Relaxed structures from a DFT study of these cases:
- bulk polar (Pca21) ZrO2; stress-free
- bulk bcc V; stress-free
- a shorted capacitor of polar (Pca21) ZrO2 (001) between V(110) electrodes; 8 cation planes thick, bcc V strained to fit the film, abrupt single-domain model

They can include metastable forms, forms that only their symmetry keeps from distorting, and reference structures, such as a clean host or a free molecule. Many lattices were held, and may come from another functional. Learned potentials proposed many of the starting structures, and made any amorphous part.

A periodic stack of film and electrode (96 O, 60 V and 48 Zr atoms), relaxed in r2SCAN+rVV10 with its third lattice vector free:
204
Lattice="5.2694 0 0 0 15.1772 0 -2.4139 0.9943 30.8876" pbc="T T T"
Zr 2.449 2.562 0.007
Zr 5.089 15.095 -0.002
O 3.451 5.986 0.645
O 3.377 0.923 0.742
O 0.726 1.574 0.738
O 0.821 6.632 0.65
O 3.44 11.063 0.679
O 0.801 11.717 0.709
O 4.052 3.575 1.169
O 1.41 4.02 1.163
O 4.074 8.619 1.159
O 1.448 9.059 1.161
O 4.044 13.671 1.198
O 1.411 14.132 1.192
Zr 2.817 4.978 2.433
Zr 0.195 7.652 2.429
Zr 2.825 10.036 2.441
Zr 0.147 2.61 2.477
Zr 0.177 12.722 2.474
Zr 2.793 15.082 2.495
O 1.92 1.594 3.231
O 4.578 5.99 3.207
O 1.948 6.646 3.209
O 4.577 11.043 3.225
O 1.943 11.702 3.231
O 4.553 0.932 3.251
O 3.846 3.624 3.731
O 1.22 3.971 3.729
O 3.864 8.671 3.724
O 1.226 9.016 3.721
O 3.86 13.723 3.752
O 1.22 14.08 3.75
Zr 2.487 2.606 5.007
Zr -0.141 4.974 5.002
Zr 2.5 7.666 4.994
Zr -0.135 10.017 5.001
Zr 2.493 12.713 5.02
Zr -0.149 15.087 5.026
O 3.354 0.918 5.764
O 0.726 1.597 5.764
O 3.37 5.986 5.762
O 0.739 6.65 5.762
O 3.374 11.035 5.772
O 0.732 11.701 5.769
O 4.078 3.607 6.281
O 1.441 3.971 6.283
O 4.082 8.66 6.285
O 1.449 9.023 6.28
O 4.072 13.718 6.295
O 1.438 14.081 6.292
Zr 2.811 4.967 7.55
Zr 0.175 2.604 7.555
Zr 0.18 7.66 7.552
Zr 2.813 10.023 7.557
Zr 0.172 12.715 7.557
Zr 2.805 15.086 7.56
O 4.579 0.908 8.285
O 1.941 1.599 8.301
O 4.568 5.984 8.313
O 1.934 6.644 8.323
O 4.567 11.036 8.322
O 1.934 11.702 8.315
O 3.856 3.604 8.832
O 1.225 3.97 8.833
O 3.858 8.66 8.843
O 1.221 9.023 8.834
O 3.856 13.717 8.838
O 1.222 14.079 8.832
Zr 2.483 2.605 10.106
Zr -0.144 4.967 10.097
Zr 2.489 7.663 10.109
Zr -0.148 10.019 10.112
Zr 2.485 12.719 10.102
Zr -0.149 15.085 10.092
O 3.347 0.901 10.814
O 0.698 1.615 10.812
O 3.376 5.995 10.884
O 0.731 6.643 10.881
O 3.36 11.042 10.875
O 0.724 11.702 10.869
O 4.069 3.612 11.376
O 1.433 3.985 11.383
O 4.074 8.666 11.406
O 1.44 9.023 11.378
O 4.066 13.724 11.386
O 1.428 14.084 11.374
Zr 0.19 2.617 12.637
Zr 0.162 12.721 12.65
Zr 2.807 15.086 12.629
Zr 2.816 4.97 12.656
Zr 0.187 7.655 12.667
Zr 2.803 10.021 12.66
O 1.982 1.66 13.263
O -0.698 0.926 13.403
O 1.933 6.649 13.436
O -0.724 11.045 13.446
O 1.906 11.696 13.441
O -0.733 6.015 13.511
O 3.922 3.586 13.922
O 1.239 9.042 13.921
O 3.87 13.703 13.946
O 1.24 14.105 13.916
O 1.266 4.011 13.956
O 3.876 8.646 13.969
Zr 2.447 2.631 15.166
Zr 2.477 7.669 15.245
Zr -0.223 9.968 15.228
Zr 2.391 12.764 15.201
Zr -0.23 15.089 15.213
Zr -0.233 4.916 15.264
O 1.278 1.132 15.802
O 1.091 6.264 16.094
O 1.029 11.358 16.147
O 3.658 11.372 16.108
O 3.824 1.308 16.157
O 3.742 6.356 16.27
O 1.204 8.792 16.404
O 1.066 3.647 16.488
O 3.673 3.836 16.469
O 1.088 13.871 16.487
O 3.703 13.934 16.48
O 3.808 8.898 16.571
Zr -0.256 12.566 17.496
Zr 2.384 15.355 17.462
Zr 2.323 5.058 17.587
Zr -0.109 7.484 17.609
Zr 2.337 10.207 17.631
Zr -0.337 2.675 17.842
O 0.589 0.892 18.387
O 1.857 6.85 18.596
O 3.103 1.738 18.712
O 0.388 9.239 18.756
O 3.796 11.508 18.769
O 1.317 11.824 18.779
V -0.827 0.707 19.96
V 2.729 3.302 19.953
V 3.563 6.073 19.975
V 1.85 8.44 20.008
V 1.785 0.811 20.063
V 0.834 5.948 20.067
V 0.029 10.876 20.08
V 1.01 13.363 20.114
V -1.554 13.463 20.05
V -0.838 8.501 20.198
V 0.062 3.623 20.301
V 2.654 11.001 20.256
V -1.653 2.086 22.016
V 1 2.066 22.049
V 1.848 4.637 22.045
V -0.819 4.688 22.072
V 0.084 7.17 22.072
V 2.705 7.17 22.058
V -0.764 12.235 22.131
V 0.119 14.744 22.067
V 2.771 14.735 22.05
V -1.669 9.682 22.167
V 0.978 9.692 22.153
V 1.836 12.26 22.166
V 0.98 5.85 24.048
V -0.715 0.879 24.112
V 1.917 0.875 24.086
V 0.121 3.316 24.122
V 2.74 3.326 24.083
V -1.668 5.831 24.055
V -0.766 8.398 24.099
V 1.859 8.405 24.108
V 0.119 10.991 24.147
V 2.747 10.991 24.141
V -1.585 13.562 24.099
V 1.045 13.55 24.116
V 0.078 7.13 26.048
V -0.787 4.606 26.078
V 1.853 4.612 26.118
V 2.708 7.174 26.054
V -1.638 9.717 26.069
V 0.966 9.725 26.12
V -0.69 12.256 26.148
V 1.938 12.264 26.131
V 2.886 14.761 26.104
V -1.571 2.124 26.176
V 1.062 2.124 26.207
V 0.241 14.799 26.161
V -1.701 5.996 27.997
V -0.85 8.44 28.004
V -0.148 3.553 28.14
V 0.972 6.027 28.121
V 1.722 8.447 28.102
V 2.814 10.911 28.099
V 1.116 13.441 28.106
V 2.375 15.903 28.139
V 0.171 10.993 28.223
V -1.469 13.393 28.172
V -0.256 0.929 28.273
V 2.504 3.372 28.265
O -1.484 4.531 29.413
O 1.164 4.552 29.417
O -1.168 9.867 29.404
O 1.495 9.946 29.422
O -1.529 14.944 29.432
O 1.12 15.019 29.452
Zr 2.721 5.965 30.794
Zr 0.124 8.66 30.776
Zr 2.771 11.038 30.843
Zr 0.064 13.724 30.845
